Relaxed structures: I-42m Zr3GeO8(101) on I-42d CuAlS2(101)

3 cells of Zr3GeO8(101) on 3 of CuAlS2(101), with [11-1] along [11-1]; the film is strained by +4.9% and +1.4% in the plane and −2.6% along its normal. The learned potential PET-MAD placed the film on the substrate, for up to three pairs of terminations. DFT then relaxed up to 6 Å on each side of the interface, with the rest of the substrate held and the rest of the film rigid, and the same atoms of each slab alone.

The interface (24 Al, 24 Cu, 12 Ge, 96 O, 48 S and 36 Zr atoms), relaxed in r2SCAN+rVV10:
240
Lattice="-2.6386 5.8518 0 -13.193 -5.8518 0 0 0 50.4" pbc="T T F"
S -14.845 -1.872 7.126
S -9.568 -1.872 7.126
S -4.291 -1.872 7.126
Cu -13.29 -3.168 7.736
Cu -8.013 -3.168 7.736
Cu -5.374 2.683 7.736
Cu -13.519 -0.597 8.364
Cu -8.242 -0.597 8.364
Cu -2.965 -0.597 8.364
S -11.763 -4.327 8.665
S -9.125 1.525 8.665
S -3.848 1.525 8.665
Al -10.469 -2.465 9.069
Al -7.831 3.387 9.069
Al -2.554 3.387 9.069
S -11.804 -0.74 9.782
S -6.527 -0.74 9.782
S -3.888 5.112 9.782
Al -13.202 -4.789 10.364
Al -10.564 1.062 10.364
Al -5.286 1.062 10.364
S -9.246 -3.051 10.921
S -6.608 2.801 10.921
S -1.331 2.801 10.921
Cu -13.194 -1.281 11.525
Cu -7.917 -1.281 11.525
Cu -5.279 4.571 11.525
S -14.547 0.474 12.12
S -9.27 0.474 12.12
S -3.993 0.474 12.12
Cu -10.554 -3.618 12.709
Cu -7.916 2.234 12.709
Cu -2.639 2.234 12.709
S -11.874 -1.842 13.329
S -6.596 -1.842 13.329
S -3.958 4.01 13.329
Al -10.554 -0.097 13.887
Al -5.277 -0.097 13.887
Al -2.639 5.755 13.887
S -11.839 1.663 14.475
S -6.562 1.664 14.475
S -1.285 1.664 14.475
Al -13.193 -2.428 15.064
Al -7.916 -2.428 15.064
Al -5.277 3.424 15.064
S -14.512 -0.683 15.622
S -9.235 -0.683 15.622
S -3.958 -0.683 15.622
Cu -13.193 1.093 16.242
Cu -7.916 1.093 16.242
Cu -2.639 1.093 16.242
S -11.908 -2.999 16.831
S -9.27 2.853 16.831
S -3.993 2.853 16.831
Cu -10.554 -1.238 17.419
Cu -5.277 -1.238 17.419
Cu -2.639 4.614 17.419
S -11.874 0.538 18.039
S -6.596 0.538 18.039
S -1.319 0.538 18.039
Al -13.193 -3.569 18.597
Al -10.554 2.283 18.597
Al -5.277 2.283 18.597
S -14.477 -1.809 19.186
S -9.2 -1.809 19.186
S -6.562 4.043 19.186
Al -13.183 -0.069 19.765
Al -7.892 -0.045 19.764
Al -2.664 -0.019 19.78
S -9.13 1.755 20.273
S -11.95 -4.273 20.355
S -4.007 1.718 20.392
Cu -10.632 -2.509 20.822
Cu -5.226 -2.315 21.05
Cu -2.603 3.475 21.015
S -11.814 -0.673 21.442
S -6.623 -0.514 21.572
S -4.112 5.194 21.581
Cu -10.379 1.018 22.001
Cu -13.041 -4.996 22.285
Cu -5.438 1.38 22.263
S -9.188 -3.144 22.433
S -14.314 -3.075 22.693
Al -8.235 -1.156 23.018
S -6.809 3.122 23.125
Al -12.84 -1.487 23.268
Al -2.856 -0.858 23.404
S -9.317 0.59 23.933
S -14.199 0.205 24.02
S -3.957 1.044 24.056
Al -10.048 -4.006 24.392
Al -2.543 2.776 24.42
S -11.303 -2.183 24.718
Al -8.404 2.493 24.717
S -3.87 4.517 24.826
S -7.418 -1.912 24.914
O -11.92 1.425 25.939
O -1.81 2.956 25.995
O -5.415 -0.2 26.298
O -7.779 2.718 26.392
Zr -9.405 -1.667 26.62
Zr -15.468 0.043 26.57
Zr -5.559 1.87 26.569
O -12.563 -3.937 26.933
O -9.039 0.194 26.991
O -5.577 3.777 27.116
O -1.602 0.447 27.164
Ge -5.654 -1.573 27.33
O -11.32 -1.224 27.271
Ge -11.935 0.413 27.41
Ge -2.085 2.107 27.49
O -7.393 -1.739 27.923
O -13.634 0.087 27.867
O -3.842 1.96 27.868
O -9.765 -3.001 28.103
O -2.653 4.619 28.091
O -6.319 1.184 28.24
Zr -11.77 -3.208 28.622
Zr -4.668 4.577 28.631
Zr -8.221 0.6 28.732
O -14.388 -3.124 28.888
O -4.845 -1.129 28.874
O -11.017 0.903 28.867
O -8.765 2.371 29.491
O -12.357 -1.559 29.642
O -2.636 0.407 29.622
Zr -8.265 -2.943 29.687
Zr -14.435 -1.013 29.716
Zr -4.741 0.973 29.748
O -12.571 -4.805 29.799
O -9.115 -0.896 29.825
O -5.49 3.059 29.891
O -10.408 -3.144 30.518
O -3.32 4.688 30.549
O -6.869 0.778 30.56
Zr -7.347 3.375 30.719
Zr -10.937 -0.522 30.755
Zr -1.179 1.403 30.76
O -14.305 -2.455 31.321
O -7.084 -1.93 31.311
O -4.624 -0.494 31.306
O -13.225 0.019 31.347
O -10.759 1.467 31.291
O -3.559 1.964 31.347
Ge -10.873 -4.165 31.897
Ge -7.355 -0.264 31.897
Ge -3.837 3.637 31.897
O -12.559 -4.06 32.473
O -11.371 -1.477 32.498
O -9.041 -0.159 32.473
O -1.696 0.474 32.498
O -7.853 2.424 32.498
O -5.523 3.743 32.473
Zr -13.345 -1.838 33.03
Zr -3.67 0.113 33.03
Zr -9.826 2.063 33.03
O -9.924 -3.587 33.287
O -6.406 0.314 33.287
O -2.888 4.215 33.287
O -7.777 -2.048 33.945
O -13.934 -0.097 33.945
O -4.259 1.853 33.945
Zr -9.909 -1.467 34.099
Zr -0.234 0.484 34.099
Zr -6.391 2.435 34.099
O -14.233 -3.311 34.257
O -4.558 -1.361 34.257
O -10.715 0.59 34.257
O -12.029 -1.682 34.919
O -2.355 0.269 34.919
O -8.511 2.219 34.919
Zr -6.377 -1.018 35.14
Zr -12.534 0.933 35.14
Zr -2.859 2.884 35.14
O -12.229 -4.383 35.736
O -9.769 -2.921 35.702
O -8.711 -0.481 35.736
O -6.251 0.98 35.702
O -5.193 3.42 35.736
O -2.733 4.881 35.702
Ge -12.515 -2.708 36.294
Ge -2.84 -0.758 36.294
Ge -8.997 1.193 36.294
O -14.201 -2.603 36.871
O -6.856 -1.971 36.896
O -4.526 -0.653 36.871
O -13.013 -0.02 36.896
O -10.683 1.298 36.871
O -3.338 1.93 36.896
Zr -8.83 -2.332 37.428
Zr -14.987 -0.381 37.428
Zr -5.312 1.569 37.428
O -11.566 -2.131 37.685
O -1.891 -0.18 37.685
O -8.048 1.771 37.685
O -12.935 -4.489 38.344
O -9.417 -0.588 38.344
O -5.899 3.313 38.344
Zr -5.376 -1.93 38.484
Zr -11.533 0.021 38.484
Zr -1.858 1.972 38.484
O -9.737 -3.802 38.571
O -6.219 0.099 38.571
O -2.701 4.001 38.571
O -7.479 -2.063 39.329
O -13.636 -0.113 39.329
O -3.961 1.838 39.329
Zr -11.557 -3.476 39.536
Zr -8.039 0.425 39.536
Zr -4.521 4.327 39.536
O -13.785 -2.867 40.076
O -11.387 -1.464 40.12
O -4.111 -0.916 40.076
O -1.712 0.486 40.12
O -10.267 1.035 40.076
O -7.869 2.437 40.12
Ge -7.78 -3.16 40.69
Ge -13.937 -1.209 40.69
Ge -4.262 0.742 40.69
O -9.545 -3.175 41.043
O -6.027 0.726 41.043
O -2.509 4.628 41.043
O -12.075 -4.291 41.489
O -8.557 -0.39 41.489
O -5.039 3.511 41.489
O -6.824 -2.48 42
Zr -10.659 -0.802 41.956
O -12.98 -0.529 42
Zr -0.984 1.149 41.956
O -3.305 1.421 42
Zr -7.141 3.099 41.956
Zr -10.276 -4.183 42.59
Zr -6.758 -0.282 42.59
Zr -3.24 3.619 42.59
O -4.965 -1.068 42.943
O -11.121 0.883 42.943
O -1.447 2.834 42.943
O -10.616 -2.304 43.26
O -0.941 -0.354 43.26
O -7.098 1.597 43.26

The strained slab of I-42m Zr3GeO8(101) alone (12 Ge, 96 O and 36 Zr atoms), relaxed in r2SCAN+rVV10:
144
Lattice="-2.6386 5.8518 0 -13.193 -5.8518 0 0 0 30.24" pbc="T T F"
O -9.101 -4.019 6.575
O -5.582 -0.119 6.575
O -2.064 3.783 6.575
Zr -9.335 -1.941 7.061
O -11.207 -1.108 7.072
Zr -15.491 0.01 7.061
O -1.532 0.842 7.072
Zr -5.816 1.96 7.061
O -7.689 2.792 7.073
O -12.337 -3.891 7.277
O -8.819 0.01 7.276
O -5.301 3.911 7.277
Ge -5.643 -1.496 7.679
Ge -11.8 0.455 7.679
Ge -2.125 2.405 7.679
O -7.359 -1.835 8.267
O -13.516 0.116 8.267
O -3.841 2.067 8.266
O -9.834 -2.783 8.723
O -6.315 1.118 8.724
O -2.797 5.02 8.723
Zr -11.823 -3.3 9.058
Zr -8.305 0.601 9.058
Zr -4.787 4.503 9.058
O -14.373 -3.011 9.171
O -4.699 -1.061 9.171
O -10.856 0.89 9.171
O -12.256 -1.505 9.934
O -2.581 0.446 9.934
O -8.738 2.396 9.934
Zr -8.214 -2.953 10.133
Zr -14.371 -1.002 10.133
Zr -4.696 0.948 10.133
O -12.543 -4.769 10.285
O -9.025 -0.868 10.285
O -5.507 3.033 10.285
O -10.371 -3.129 11.002
O -6.852 0.772 11.002
O -3.334 4.674 11.002
Zr -10.879 -0.586 11.162
Zr -1.205 1.364 11.162
Zr -7.361 3.315 11.162
O -14.247 -2.478 11.692
O -4.572 -0.527 11.692
O -10.728 1.423 11.692
O -7.053 -1.963 11.758
O -13.21 -0.012 11.758
O -3.535 1.938 11.758
Ge -10.86 -4.191 12.321
Ge -7.342 -0.29 12.321
Ge -3.824 3.611 12.321
O -12.546 -4.086 12.897
O -11.358 -1.503 12.922
O -9.028 -0.185 12.897
O -1.683 0.447 12.922
O -7.84 2.398 12.922
O -5.51 3.716 12.897
Zr -13.332 -1.864 13.455
Zr -3.657 0.086 13.455
Zr -9.814 2.037 13.455
O -9.911 -3.614 13.712
O -6.393 0.288 13.712
O -2.875 4.189 13.712
O -7.764 -2.074 14.369
O -13.921 -0.124 14.369
O -4.246 1.827 14.369
Zr -9.896 -1.493 14.524
Zr -0.221 0.458 14.524
Zr -6.378 2.408 14.524
O -14.22 -3.338 14.681
O -4.545 -1.387 14.681
O -10.702 0.564 14.681
O -12.017 -1.708 15.343
O -2.342 0.242 15.343
O -8.498 2.193 15.343
Zr -6.365 -1.044 15.564
Zr -12.521 0.907 15.564
Zr -2.846 2.857 15.564
O -9.756 -2.948 16.127
O -6.238 0.954 16.127
O -2.72 4.855 16.127
O -12.216 -4.409 16.16
O -8.698 -0.508 16.16
O -5.18 3.394 16.16
Ge -12.502 -2.735 16.719
Ge -2.827 -0.784 16.719
Ge -8.984 1.166 16.719
O -14.188 -2.63 17.295
O -6.844 -1.997 17.32
O -4.513 -0.679 17.295
O -13 -0.047 17.32
O -10.67 1.272 17.295
O -3.326 1.904 17.32
Zr -8.817 -2.358 17.852
Zr -14.974 -0.408 17.852
Zr -5.299 1.543 17.852
O -11.553 -2.157 18.11
O -1.879 -0.206 18.11
O -8.035 1.744 18.11
O -12.922 -4.516 18.768
O -9.404 -0.615 18.768
O -5.886 3.287 18.768
Zr -5.363 -1.956 18.908
Zr -11.52 -0.005 18.908
Zr -1.845 1.945 18.908
O -9.724 -3.828 18.996
O -6.206 0.073 18.996
O -2.688 3.974 18.996
O -7.466 -2.09 19.754
O -13.623 -0.139 19.754
O -3.948 1.812 19.754
Zr -11.544 -3.502 19.961
Zr -8.026 0.399 19.961
Zr -4.508 4.3 19.961
O -13.773 -2.893 20.501
O -11.374 -1.491 20.544
O -4.098 -0.942 20.501
O -1.699 0.46 20.544
O -10.254 1.008 20.501
O -7.856 2.41 20.544
Ge -7.767 -3.186 21.115
Ge -13.924 -1.235 21.115
Ge -4.249 0.715 21.115
O -9.532 -3.201 21.467
O -6.014 0.7 21.467
O -2.496 4.601 21.467
O -12.062 -4.318 21.913
O -8.544 -0.417 21.913
O -5.026 3.485 21.913
O -6.811 -2.506 22.424
Zr -10.646 -0.828 22.38
O -12.967 -0.556 22.424
Zr -0.971 1.122 22.38
O -3.293 1.395 22.424
Zr -7.128 3.073 22.38
Zr -10.263 -4.209 23.014
Zr -6.745 -0.308 23.014
Zr -3.227 3.593 23.014
O -4.952 -1.094 23.367
O -11.109 0.857 23.367
O -1.434 2.807 23.367
O -10.603 -2.331 23.685
O -0.928 -0.38 23.685
O -7.085 1.571 23.685
